Monoclinic NiPdSn2S6 from first principles

This crystal was derived from PdSiS3 (C2/m; itself a constructed crystal) by replacing 50% of the Pd by Pt in an ordered pattern, then replacing Si by Sn, then replacing Pt by Ni.

VASP relaxed the cell in r2SCAN+rVV10, with PBE PAW potentials (S, Ni, Pd, Sn_d), a 500 eV cutoff, Gaussian smearing of 0.1 eV. That geometry also served for the hybrid HSE06 (VASP).

Computing times, on virtual CPUs of a shared AMD EPYC server
Method | k-points | One run
r2SCAN+rVV10 (VASP) | 8×8×4 | 7.7 min on 16 CPUs
SCAN0 (VASP) | 4×4×2 | 23 min on 16 CPUs
HSE06 (VASP) | 5×5×2 | 25 min on 16 CPUs
One run is the wall time to compute the 10-atom cell from scratch, at fixed geometry with those k-points, plus any analysis of its bands, orbitals and charges, which differs between methods. Semilocal runs correct the energies, forces and stresses of SCAN0 (VASP) for a coarse k-mesh, and a single run's time leaves them out.

The properties listed below are for a state with no moment on Ni. The formation energy's elemental references include the S8 molecule.

The crystal is monoclinic (Cm). Its primitive cell in JSON:
{"lattice_angstrom": [[0.0, -3.5173, 0.0], [-7.3631, 1.7586, -0.2049], [2.9599, 0.0, -8.6862]], "species": ["Sn", "Sn", "S", "S", "S", "S", "S", "S", "Ni", "Pd"], "fractional": [[0.5865, 0.1731, 0.8099], [0.4116, 0.8232, 0.1902], [0.8637, 0.7274, 0.009], [0.1281, 0.2562, 0.9923], [0.6863, 0.3727, 0.6411], [0.322, 0.644, 0.3748], [0.5836, 0.1671, 0.2971], [0.4156, 0.8312, 0.6859], [0.8809, 0.7619, 0.5273], [0.1216, 0.2432, 0.4724]]}

Method | Band gap (eV) | Formation energy (eV/atom) | Volume per atom (Å³) | Harmonic-mean electron mass (m_e)
r2SCAN+rVV10 | 0.88 | −0.447 | 22.71 | 0.469
HSE06 | 2.03 | n/a | n/a | n/a

In r2SCAN+rVV10 the gap is indirect; the valence edge is mainly Ni d and S p; the conduction edge is mainly Ni d and S p. SCAN0 typically makes a semiconductor's gap 0.7 eV too wide. The hybrid SCAN0 in the program VASP disagrees on the band gap, giving 2.90 eV.